Relaxed surfaces of HfTi3N4 (P63/mmc)

Miller indices refer to the conventional cell with roughly a = 3.0 Å, c = 20.3 Å. A slab's termination, or an adsorbate's site, needn't be the most stable one. Unless it was free, the lattice is the bulk crystal's, which may come from another functional.

A (10-10) slab (8 Hf, 32 N and 24 Ti atoms), relaxed in r2SCAN with the first 40 atoms held:
64
Lattice="3.0315 0 0 0 20.1192 0 0 0 29.8773" pbc="T T F"
N 1.516 1.22 11.876
N 1.516 8.84 11.876
Ti 1.516 12.482 11.876
Ti 1.516 17.697 11.876
Ti 0 2.423 12.751
Ti 0 7.637 12.751
N 0 11.279 12.751
Hf 0 15.089 12.751
N 0 18.899 12.751
Ti 1.516 0 13.626
N 1.516 3.62 13.626
N 1.516 6.44 13.626
Ti 1.516 10.06 13.626
N 1.516 13.68 13.626
N 1.516 16.499 13.626
N 0 1.22 14.501
Hf 0 5.03 14.501
N 0 8.84 14.501
Ti 0 12.482 14.501
Ti 0 17.697 14.501
Ti 1.516 2.423 15.376
Ti 1.516 7.637 15.376
N 1.516 11.279 15.376
Hf 1.516 15.089 15.376
N 1.516 18.899 15.376
Ti 0 0 16.251
N 0 3.62 16.251
N 0 6.44 16.251
Ti 0 10.06 16.251
N 0 13.68 16.251
N 0 16.499 16.251
N 1.516 1.22 17.126
Hf 1.516 5.03 17.126
N 1.516 8.84 17.126
Ti 1.516 12.482 17.126
Ti 1.516 17.697 17.126
Ti 0 2.423 18.002
Ti 0 7.637 18.002
N 0 11.279 18.002
N 0 18.899 18.002
Hf 0 15.089 7.641
N 1.516 13.653 8.316
N 1.516 16.526 8.316
Ti 0 12.529 9.369
Ti 0 17.65 9.369
N 1.516 11.251 10.106
Hf 1.516 15.089 10.12
N 1.516 18.928 10.106
N 0 13.677 10.988
N 0 16.502 10.988
Ti 0 10.142 11.118
Ti 0 20.036 11.118
Ti 1.516 0.083 18.759
Ti 1.516 9.977 18.759
N 1.516 3.617 18.889
N 1.516 6.442 18.889
N 0 1.192 19.771
Hf 0 5.03 19.757
N 0 8.868 19.771
Ti 1.516 2.469 20.508
Ti 1.516 7.59 20.508
N 0 3.594 21.561
N 0 6.466 21.561
Hf 1.516 5.03 22.236

A (10-11) slab (8 Hf, 32 N and 24 Ti atoms), relaxed in r2SCAN with the first 38 atoms held:
64
Lattice="3.0315 0 0 1.5158 20.2898 0 0 0 30.0036" pbc="T T F"
Ti 3.032 6.667 11.742
N 3.032 10.279 12.214
Ti 1.516 16.755 12.176
N 1.516 5.366 12.455
N 3.032 0.077 12.648
Hf 3.032 14.057 12.707
Ti 1.516 8.956 12.924
Hf 3.032 3.855 13.141
N 3.032 17.835 13.2
N 1.516 12.545 13.392
N 3.032 7.633 13.634
Ti 1.516 1.157 13.671
N 1.516 15.341 13.757
Ti 3.032 11.245 14.105
Ti 1.516 18.931 14.225
Ti 1.516 6.327 14.346
N 3.032 2.231 14.694
N 1.516 9.939 14.817
Ti 3.032 16.415 14.78
N 3.032 5.027 15.059
Hf 1.516 13.717 15.31
N 3.032 20.027 15.251
Ti 3.032 8.616 15.527
Hf 1.516 3.515 15.744
N 1.516 17.495 15.803
N 3.032 12.206 15.995
N 1.516 7.293 16.237
Ti 3.032 0.817 16.274
N 3.032 15.002 16.36
Ti 1.516 10.905 16.708
Ti 3.032 18.591 16.829
Ti 3.032 5.987 16.949
N 1.516 1.891 17.297
N 3.032 9.599 17.42
Ti 1.516 16.076 17.383
N 1.516 4.687 17.662
N 1.516 19.688 17.854
Ti 1.516 8.276 18.13
Hf 3.032 14.7 7.651
N 1.516 13.19 8.137
N 1.516 16.042 8.501
Ti 3.032 11.945 9.042
N 1.516 10.582 9.606
Ti 3.032 17.029 9.688
Hf 1.516 14.387 10.105
Ti 3.032 9.34 10.443
N 1.516 18.2 10.579
N 3.032 12.869 10.789
N 1.516 7.926 10.977
N 3.032 15.682 11.144
Ti 1.516 11.558 11.547
Ti 3.032 19.178 11.724
Hf 3.032 3.178 18.356
N 3.032 17.087 18.441
Ti 1.516 0.472 18.83
N 3.032 6.985 18.905
Ti 1.516 18.316 19.308
Ti 1.516 5.597 19.45
N 3.032 1.585 19.897
N 3.032 4.377 20.385
N 3.032 19.301 20.378
Hf 1.516 2.868 20.912
Ti 3.032 0.3 21.398
N 1.516 1.204 22.2

A (10-12) slab (10 Hf, 40 N and 30 Ti atoms), relaxed in r2SCAN:
80
Lattice="3.0315 0 0 0 20.7931 0 0 0 32.0701" pbc="T T F"
N 0 15.823 7.845
Ti 1.516 16.638 8.749
Hf 0 14.046 8.943
N 1.516 12.504 9.289
N 0 17.767 9.895
Ti 0 11.217 10.087
N 1.516 15.201 10.102
N 1.516 9.811 10.49
Ti 1.516 18.618 11.071
Ti 0 8.493 11.162
Ti 0 16.154 11.302
N 1.516 7.063 11.504
Hf 1.516 13.456 11.461
N 0 11.895 11.968
N 0 19.71 12.042
Ti 0 5.729 12.136
N 1.516 4.279 12.395
N 1.516 17.125 12.39
Ti 1.516 10.536 12.548
N 0 14.573 12.686
Hf 0 2.801 12.937
N 0 9.166 13.057
Ti 1.516 20.653 13.144
Ti 0 18.1 13.513
Ti 1.516 7.783 13.55
Ti 1.516 15.59 13.811
N 0 6.366 14.037
Hf 0 12.814 14.032
N 0 0.88 14.241
Ti 1.516 4.956 14.51
N 1.516 11.257 14.549
N 1.516 19.12 14.6
N 0 16.49 14.948
N 0 3.567 14.985
Ti 0 9.877 15.059
N 1.516 13.962 15.215
Hf 1.516 1.976 15.449
N 1.516 8.491 15.564
Ti 0 20.105 15.692
Ti 0 7.082 16.035
Ti 1.516 17.478 16.035
Ti 0 14.851 16.378
N 1.516 5.672 16.506
Hf 1.516 12.187 16.621
N 1.516 0.202 16.855
Ti 0 4.286 17.011
N 0 10.596 17.085
N 0 18.467 17.122
N 1.516 2.906 17.521
N 1.516 15.836 17.47
Ti 1.516 9.207 17.561
N 0 13.284 17.829
Hf 0 1.349 18.038
N 0 7.797 18.033
Ti 1.516 19.367 18.259
Ti 1.516 6.381 18.52
Ti 0 16.857 18.557
Ti 1.516 14.304 18.926
N 0 4.997 19.013
Hf 0 11.362 19.133
N 0 20.384 19.384
Ti 1.516 3.627 19.522
N 1.516 9.884 19.675
N 1.516 17.832 19.68
Ti 0 8.435 19.934
N 0 15.246 20.028
N 0 2.269 20.102
Hf 1.516 0.707 20.61
N 1.516 7.1 20.566
Ti 0 18.803 20.768
Ti 0 5.67 20.908
Ti 1.516 16.338 20.999
N 1.516 4.353 21.58
Ti 0 2.947 21.983
N 1.516 19.755 21.968
N 0 17.189 22.176
N 1.516 1.659 22.781
Hf 0 0.118 23.127
Ti 1.516 18.318 23.321
N 0 19.134 24.225

A (10-13) slab (10 Hf, 40 N and 30 Ti atoms), relaxed in r2SCAN with the first 41 atoms held:
80
Lattice="3.0315 0 0 1.5158 21.606 0 0 0 29.8629" pbc="T T F"
Ti 1.516 9.39 11.74
N 3.032 7.951 12.116
N 3.032 13.45 12.389
N 1.516 16.004 12.449
Ti 1.516 6.496 12.487
N 3.032 18.595 12.524
N 1.516 21.149 12.584
N 3.032 5.041 12.857
Ti 1.516 3.602 13.233
Hf 3.032 11.499 13.505
N 3.032 2.168 13.612
Ti 1.516 14.246 13.641
Ti 3.032 16.821 13.709
N 1.516 9.867 13.806
Ti 1.516 19.396 13.777
Hf 1.516 0.536 13.913
Ti 3.032 8.433 14.185
N 1.516 6.994 14.561
N 1.516 12.493 14.834
Ti 3.032 5.539 14.931
N 3.032 15.047 14.894
N 1.516 17.638 14.969
N 3.032 20.191 15.029
N 1.516 4.084 15.302
Ti 3.032 2.645 15.678
Hf 1.516 10.542 15.95
N 1.516 1.211 16.057
Ti 3.032 13.289 16.086
Ti 1.516 15.864 16.154
Ti 3.032 18.439 16.222
N 3.032 8.91 16.251
Hf 1.516 21.185 16.358
Ti 1.516 7.476 16.63
N 3.032 6.037 17.006
N 3.032 11.536 17.279
N 1.516 14.09 17.339
Ti 1.516 4.582 17.376
N 3.032 16.68 17.413
N 1.516 19.234 17.473
N 3.032 3.127 17.746
Ti 1.516 1.688 18.123
N 3.032 15.222 7.76
Hf 3.032 13.316 8.632
Ti 1.516 15.913 8.748
N 1.516 11.747 8.791
Ti 3.032 10.341 9.407
N 1.516 8.884 9.644
N 1.516 14.344 9.926
N 3.032 16.878 10.051
Ti 3.032 7.481 10.176
N 1.516 19.549 10.334
N 1.516 6.001 10.395
Ti 3.032 4.59 10.909
Hf 1.516 12.451 11.045
N 1.516 3.131 11.063
Ti 1.516 17.823 11.093
N 3.032 10.819 11.348
Ti 3.032 15.18 11.266
Ti 3.032 20.303 11.272
Hf 3.032 1.604 11.496
Hf 3.032 9.457 18.382
N 3.032 0.259 18.514
Ti 1.516 12.36 18.505
Ti 3.032 14.953 18.545
Ti 1.516 17.45 18.686
N 1.516 7.946 18.809
Hf 3.032 20.23 18.798
Ti 3.032 6.477 18.956
N 1.516 5.068 19.477
Ti 3.032 3.601 19.689
N 3.032 13.147 19.788
N 1.516 15.746 19.863
N 3.032 18.319 19.957
N 1.516 2.187 20.211
Ti 3.032 0.711 20.449
Ti 1.516 14.048 20.762
N 3.032 20.931 21.053
Hf 1.516 19.34 21.217
Ti 3.032 16.735 21.307
N 1.516 17.498 22.201

A (10-10) slab (8 Hf, 32 N and 24 Ti atoms), relaxed in r2SCAN with the first 48 atoms held:
64
Lattice="3.0315 0 0 0 20.1192 0 0 0 29.8773" pbc="T T F"
Ti 0 0 11.001
Ti 0 10.06 11.001
N 0 13.68 11.001
N 0 16.499 11.001
N 1.516 1.22 11.876
N 1.516 8.84 11.876
Ti 1.516 12.482 11.876
Ti 1.516 17.697 11.876
Ti 0 2.423 12.751
Ti 0 7.637 12.751
N 0 11.279 12.751
Hf 0 15.089 12.751
N 0 18.899 12.751
Ti 1.516 0 13.626
N 1.516 3.62 13.626
N 1.516 6.44 13.626
Ti 1.516 10.06 13.626
N 1.516 13.68 13.626
N 1.516 16.499 13.626
N 0 1.22 14.501
Hf 0 5.03 14.501
N 0 8.84 14.501
Ti 0 12.482 14.501
Ti 0 17.697 14.501
Ti 1.516 2.423 15.376
Ti 1.516 7.637 15.376
N 1.516 11.279 15.376
Hf 1.516 15.089 15.376
N 1.516 18.899 15.376
Ti 0 0 16.251
N 0 3.62 16.251
N 0 6.44 16.251
Ti 0 10.06 16.251
N 0 13.68 16.251
N 0 16.499 16.251
N 1.516 1.22 17.126
Hf 1.516 5.03 17.126
N 1.516 8.84 17.126
Ti 1.516 12.482 17.126
Ti 1.516 17.697 17.126
Ti 0 2.423 18.002
Ti 0 7.637 18.002
N 0 11.279 18.002
N 0 18.899 18.002
Ti 1.516 0 18.877
N 1.516 3.62 18.877
N 1.516 6.44 18.877
Ti 1.516 10.06 18.877
Hf 0 15.089 7.642
N 1.516 13.656 8.318
N 1.516 16.523 8.318
Ti 0 12.526 9.369
Ti 0 17.652 9.369
N 1.516 11.224 10.066
Hf 1.516 15.089 10.124
N 1.516 18.955 10.066
N 0 1.165 19.811
Hf 0 5.03 19.754
N 0 8.895 19.811
Ti 1.516 2.467 20.508
Ti 1.516 7.593 20.508
N 0 3.596 21.559
N 0 6.464 21.559
Hf 1.516 5.03 22.235

A (10-10) slab (8 Hf, 32 N and 24 Ti atoms), relaxed in r2SCAN with the first 32 atoms held:
64
Lattice="3.0315 0 0 0 20.1192 0 0 0 29.8773" pbc="T T F"
Hf 0 15.089 6.392
N 1.516 13.656 7.068
N 1.516 16.523 7.068
Ti 0 12.526 8.119
Ti 0 17.652 8.119
N 1.516 11.224 8.816
N 1.516 18.955 8.816
Hf 1.516 15.089 8.874
Ti 0 0 9.751
Ti 0 10.06 9.751
N 0 13.68 9.751
N 0 16.499 9.751
N 1.516 1.22 10.626
N 1.516 8.84 10.626
Ti 1.516 12.482 10.626
Ti 1.516 17.697 10.626
Ti 0 2.423 11.501
Ti 0 7.637 11.501
N 0 11.279 11.501
Hf 0 15.089 11.501
N 0 18.899 11.501
Ti 1.516 0 12.376
N 1.516 3.62 12.376
N 1.516 6.44 12.376
Ti 1.516 10.06 12.376
N 1.516 13.68 12.376
N 1.516 16.499 12.376
N 0 1.22 13.251
Hf 0 5.03 13.251
N 0 8.84 13.251
Ti 0 12.482 13.251
Ti 0 17.697 13.251
Ti 1.516 2.408 14.137
Ti 1.516 7.651 14.137
N 1.516 11.269 14.133
N 1.516 18.91 14.133
Hf 1.516 15.089 14.295
Ti 0 0.034 14.987
N 0 3.64 14.978
N 0 6.42 14.978
Ti 0 10.026 14.987
N 0 13.641 15.063
N 0 16.538 15.063
Ti 1.516 12.359 15.782
Ti 1.516 17.82 15.782
N 1.516 1.223 15.868
Hf 1.516 5.03 15.872
N 1.516 8.837 15.868
Ti 0 2.426 16.693
Ti 0 7.634 16.693
N 0 11.272 16.761
N 0 18.907 16.761
Ti 1.516 0.092 17.501
Ti 1.516 9.968 17.501
N 1.516 3.615 17.617
N 1.516 6.444 17.617
N 0 1.204 18.498
Hf 0 5.03 18.487
N 0 8.856 18.498
Ti 1.516 2.478 19.23
Ti 1.516 7.582 19.23
N 0 3.594 20.287
N 0 6.466 20.287
Hf 1.516 5.03 20.963

A (10-10) slab with H added as an adsorbate (1 H, 16 Hf, 64 N and 48 Ti atoms), relaxed in r2SCAN with the first 64 atoms held:
129
Lattice="6.0631 0 0 0 20.1192 0 0 0 29.8773" pbc="T T F"
Hf 0 15.089 6.392
Hf 3.032 15.089 6.392
N 1.516 13.656 7.068
N 4.547 13.656 7.068
N 1.516 16.523 7.068
N 4.547 16.523 7.068
Ti 0 12.526 8.119
Ti 3.032 12.526 8.119
Ti 0 17.652 8.119
Ti 3.032 17.652 8.119
N 1.516 11.224 8.816
N 4.547 11.224 8.816
N 1.516 18.955 8.816
N 4.547 18.955 8.816
Hf 1.516 15.089 8.874
Hf 4.547 15.089 8.874
Ti 0 0 9.751
Ti 3.032 0 9.751
Ti 0 10.06 9.751
Ti 3.032 10.06 9.751
N 0 13.68 9.751
N 3.032 13.68 9.751
N 0 16.499 9.751
N 3.032 16.499 9.751
N 1.516 1.22 10.626
N 4.547 1.22 10.626
N 1.516 8.84 10.626
N 4.547 8.84 10.626
Ti 1.516 12.482 10.626
Ti 4.547 12.482 10.626
Ti 1.516 17.697 10.626
Ti 4.547 17.697 10.626
Ti 0 2.423 11.501
Ti 3.032 2.423 11.501
Ti 0 7.637 11.501
Ti 3.032 7.637 11.501
N 0 11.279 11.501
N 3.032 11.279 11.501
Hf 0 15.089 11.501
Hf 3.032 15.089 11.501
N 0 18.899 11.501
N 3.032 18.899 11.501
Ti 1.516 0 12.376
Ti 4.547 0 12.376
N 1.516 3.62 12.376
N 4.547 3.62 12.376
N 1.516 6.44 12.376
N 4.547 6.44 12.376
Ti 1.516 10.06 12.376
Ti 4.547 10.06 12.376
N 1.516 13.68 12.376
N 4.547 13.68 12.376
N 1.516 16.499 12.376
N 4.547 16.499 12.376
N 0 1.22 13.251
N 3.032 1.22 13.251
Hf 0 5.03 13.251
Hf 3.032 5.03 13.251
N 0 8.84 13.251
N 3.032 8.84 13.251
Ti 0 12.482 13.251
Ti 3.032 12.482 13.251
Ti 0 17.697 13.251
Ti 3.032 17.697 13.251
Ti 1.516 2.408 14.135
Ti 4.547 2.408 14.135
Ti 1.516 7.652 14.135
Ti 4.547 7.651 14.135
N 1.515 11.27 14.133
N 4.548 11.27 14.133
N 1.515 18.909 14.133
N 4.548 18.909 14.133
Hf 1.516 15.09 14.296
Hf 4.547 15.09 14.296
Ti 0 0.033 14.989
Ti 3.032 0.033 14.989
N 0 3.64 14.976
N 3.031 3.64 14.976
N 0 6.419 14.976
N 3.032 6.42 14.976
Ti 0 10.027 14.988
Ti 3.032 10.027 14.989
N 0 13.64 15.061
N 3.031 13.642 15.061
N 0 16.539 15.062
N 3.031 16.537 15.061
Ti 1.517 12.355 15.786
Ti 4.545 12.355 15.786
Ti 1.517 17.824 15.786
Ti 4.546 17.824 15.786
N 1.514 1.224 15.87
N 4.549 1.224 15.87
Hf 1.513 5.03 15.873
Hf 4.55 5.03 15.873
N 1.514 8.836 15.87
N 4.549 8.836 15.87
Ti 0 2.434 16.695
Ti 3.031 2.423 16.689
Ti 0 7.625 16.695
Ti 3.032 7.636 16.689
N 0 11.27 16.763
N 3.031 11.275 16.766
N 0 18.909 16.763
N 3.031 18.904 16.766
Ti 1.52 0.09 17.5
Ti 4.543 0.09 17.5
Ti 1.52 9.97 17.5
Ti 4.543 9.97 17.5
N 1.523 3.616 17.616
N 4.54 3.616 17.616
N 1.523 6.444 17.616
N 4.54 6.444 17.616
N 0 1.213 18.494
N 3.031 1.21 18.508
Hf 0 5.03 18.509
Hf 3.032 5.03 18.479
N 0 8.847 18.493
N 3.032 8.85 18.507
Ti 1.516 2.488 19.232
Ti 4.547 2.488 19.233
Ti 1.516 7.572 19.232
Ti 4.547 7.572 19.232
N 0 3.579 20.229
N 0 6.482 20.228
N 3.031 3.612 20.314
N 3.032 6.449 20.313
Hf 1.496 5.031 21.017
Hf 4.567 5.031 21.018
H 0 5.03 22.432

A (10-10) slab with H added as an adsorbate (1 H, 16 Hf, 64 N and 48 Ti atoms), relaxed in r2SCAN with the first 64 atoms held:
129
Lattice="6.0631 0 0 0 20.1192 0 0 0 29.8773" pbc="T T F"
Hf 0 15.089 6.392
Hf 3.032 15.089 6.392
N 1.516 13.656 7.068
N 4.547 13.656 7.068
N 1.516 16.523 7.068
N 4.547 16.523 7.068
Ti 0 12.526 8.119
Ti 3.032 12.526 8.119
Ti 0 17.652 8.119
Ti 3.032 17.652 8.119
N 1.516 11.224 8.816
N 4.547 11.224 8.816
N 1.516 18.955 8.816
N 4.547 18.955 8.816
Hf 1.516 15.089 8.874
Hf 4.547 15.089 8.874
Ti 0 0 9.751
Ti 3.032 0 9.751
Ti 0 10.06 9.751
Ti 3.032 10.06 9.751
N 0 13.68 9.751
N 3.032 13.68 9.751
N 0 16.499 9.751
N 3.032 16.499 9.751
N 1.516 1.22 10.626
N 4.547 1.22 10.626
N 1.516 8.84 10.626
N 4.547 8.84 10.626
Ti 1.516 12.482 10.626
Ti 4.547 12.482 10.626
Ti 1.516 17.697 10.626
Ti 4.547 17.697 10.626
Ti 0 2.423 11.501
Ti 3.032 2.423 11.501
Ti 0 7.637 11.501
Ti 3.032 7.637 11.501
N 0 11.279 11.501
N 3.032 11.279 11.501
Hf 0 15.089 11.501
Hf 3.032 15.089 11.501
N 0 18.899 11.501
N 3.032 18.899 11.501
Ti 1.516 0 12.376
Ti 4.547 0 12.376
N 1.516 3.62 12.376
N 4.547 3.62 12.376
N 1.516 6.44 12.376
N 4.547 6.44 12.376
Ti 1.516 10.06 12.376
Ti 4.547 10.06 12.376
N 1.516 13.68 12.376
N 4.547 13.68 12.376
N 1.516 16.499 12.376
N 4.547 16.499 12.376
N 0 1.22 13.251
N 3.032 1.22 13.251
Hf 0 5.03 13.251
Hf 3.032 5.03 13.251
N 0 8.84 13.251
N 3.032 8.84 13.251
Ti 0 12.482 13.251
Ti 3.032 12.482 13.251
Ti 0 17.697 13.251
Ti 3.032 17.697 13.251
Ti 1.516 2.411 14.135
Ti 4.547 2.408 14.133
Ti 1.516 7.649 14.135
Ti 4.547 7.652 14.133
N 1.516 11.27 14.134
N 4.547 11.27 14.134
N 1.516 18.908 14.133
N 4.547 18.909 14.134
Hf 1.516 15.089 14.296
Hf 4.547 15.089 14.296
Ti 0 0.031 14.987
Ti 3.032 0.031 14.987
N 0 3.638 14.976
N 3.031 3.638 14.976
N 0 6.422 14.976
N 3.031 6.422 14.976
Ti 0 10.029 14.987
Ti 3.032 10.029 14.987
N 0 13.641 15.061
N 3.031 13.641 15.061
N 0 16.538 15.061
N 3.031 16.538 15.061
Ti 1.516 12.355 15.785
Ti 4.547 12.355 15.786
Ti 1.516 17.824 15.785
Ti 4.547 17.824 15.786
N 1.516 1.223 15.869
N 4.547 1.224 15.87
Hf 1.516 5.03 15.874
Hf 4.547 5.03 15.866
N 1.516 8.836 15.869
N 4.547 8.835 15.87
Ti 0.003 2.43 16.7
Ti 3.028 2.43 16.7
Ti 0.003 7.629 16.7
Ti 3.028 7.629 16.7
N 0 11.27 16.764
N 3.032 11.27 16.764
N 0 18.909 16.764
N 3.032 18.909 16.764
Ti 1.516 0.093 17.503
Ti 4.547 0.09 17.502
Ti 1.516 9.967 17.503
Ti 4.547 9.969 17.502
N 1.516 3.615 17.616
N 4.547 3.618 17.611
N 1.516 6.444 17.617
N 4.547 6.442 17.611
N 0.001 1.21 18.504
N 3.031 1.21 18.504
Hf 3.04 5.03 18.479
Hf 6.054 5.03 18.479
N 0.001 8.85 18.505
N 3.031 8.85 18.505
Ti 1.516 2.488 19.238
Ti 4.547 2.472 19.226
Ti 1.516 7.571 19.238
Ti 4.547 7.587 19.226
N 0.001 3.611 20.288
N 3.03 3.611 20.288
N 0.001 6.448 20.288
N 3.03 6.448 20.288
Hf 4.547 5.029 20.947
Hf 1.516 5.029 21.033
H 1.516 5.027 22.935

A (10-10) slab with S added as an adsorbate (16 Hf, 64 N, 1 S and 48 Ti atoms), relaxed in r2SCAN with the first 64 atoms held:
129
Lattice="6.0631 0 0 0 20.1192 0 0 0 29.8773" pbc="T T F"
Hf 0 15.089 6.392
Hf 3.032 15.089 6.392
N 1.516 13.656 7.068
N 4.547 13.656 7.068
N 1.516 16.523 7.068
N 4.547 16.523 7.068
Ti 0 12.526 8.119
Ti 3.032 12.526 8.119
Ti 0 17.652 8.119
Ti 3.032 17.652 8.119
N 1.516 11.224 8.816
N 4.547 11.224 8.816
N 1.516 18.955 8.816
N 4.547 18.955 8.816
Hf 1.516 15.089 8.874
Hf 4.547 15.089 8.874
Ti 0 0 9.751
Ti 3.032 0 9.751
Ti 0 10.06 9.751
Ti 3.032 10.06 9.751
N 0 13.68 9.751
N 3.032 13.68 9.751
N 0 16.499 9.751
N 3.032 16.499 9.751
N 1.516 1.22 10.626
N 4.547 1.22 10.626
N 1.516 8.84 10.626
N 4.547 8.84 10.626
Ti 1.516 12.482 10.626
Ti 4.547 12.482 10.626
Ti 1.516 17.697 10.626
Ti 4.547 17.697 10.626
Ti 0 2.423 11.501
Ti 3.032 2.423 11.501
Ti 0 7.637 11.501
Ti 3.032 7.637 11.501
N 0 11.279 11.501
N 3.032 11.279 11.501
Hf 0 15.089 11.501
Hf 3.032 15.089 11.501
N 0 18.899 11.501
N 3.032 18.899 11.501
Ti 1.516 0 12.376
Ti 4.547 0 12.376
N 1.516 3.62 12.376
N 4.547 3.62 12.376
N 1.516 6.44 12.376
N 4.547 6.44 12.376
Ti 1.516 10.06 12.376
Ti 4.547 10.06 12.376
N 1.516 13.68 12.376
N 4.547 13.68 12.376
N 1.516 16.499 12.376
N 4.547 16.499 12.376
N 0 1.22 13.251
N 3.032 1.22 13.251
Hf 0 5.03 13.251
Hf 3.032 5.03 13.251
N 0 8.84 13.251
N 3.032 8.84 13.251
Ti 0 12.482 13.251
Ti 3.032 12.482 13.251
Ti 0 17.697 13.251
Ti 3.032 17.697 13.251
Ti 1.515 2.41 14.133
Ti 4.548 2.41 14.133
Ti 1.515 7.649 14.133
Ti 4.548 7.649 14.133
N 1.516 11.269 14.135
N 4.547 11.269 14.135
N 1.516 18.91 14.135
N 4.547 18.91 14.135
Hf 1.515 15.089 14.299
Hf 4.548 15.089 14.299
Ti 0 0.034 14.989
Ti 3.032 0.035 14.992
N 0 3.637 14.974
N 3.032 3.638 14.976
N 0 6.422 14.974
N 3.032 6.422 14.976
Ti 0 10.026 14.989
Ti 3.032 10.025 14.992
N 0 13.638 15.061
N 3.032 13.639 15.061
N 0 16.54 15.061
N 3.032 16.539 15.061
Ti 1.517 12.35 15.79
Ti 4.546 12.35 15.79
Ti 1.517 17.828 15.79
Ti 4.546 17.828 15.79
N 1.515 1.227 15.872
N 4.548 1.227 15.872
Hf 1.515 5.03 15.865
Hf 4.548 5.03 15.865
N 1.515 8.832 15.872
N 4.548 8.832 15.872
Ti 0 2.433 16.698
Ti 3.032 2.436 16.7
Ti 0 7.627 16.698
Ti 3.032 7.623 16.7
N 0 11.265 16.769
N 3.032 11.268 16.769
N 0 18.913 16.769
N 3.032 18.911 16.769
Ti 1.518 0.09 17.501
Ti 4.545 0.09 17.501
Ti 1.518 9.97 17.501
Ti 4.545 9.97 17.501
N 1.526 3.62 17.608
N 4.537 3.62 17.608
N 1.526 6.44 17.608
N 4.537 6.44 17.608
N 0 1.227 18.494
N 3.032 1.221 18.502
Hf 0 5.03 18.458
Hf 3.032 5.03 18.502
N 0 8.833 18.494
N 3.032 8.838 18.502
Ti 1.519 2.514 19.243
Ti 4.544 2.514 19.243
Ti 1.519 7.545 19.243
Ti 4.544 7.545 19.243
N 0 3.617 20.184
N 0 6.442 20.184
N 3.032 3.614 20.31
N 3.032 6.445 20.31
Hf 1.461 5.03 21.072
Hf 4.602 5.03 21.072
S 0 5.03 23.058
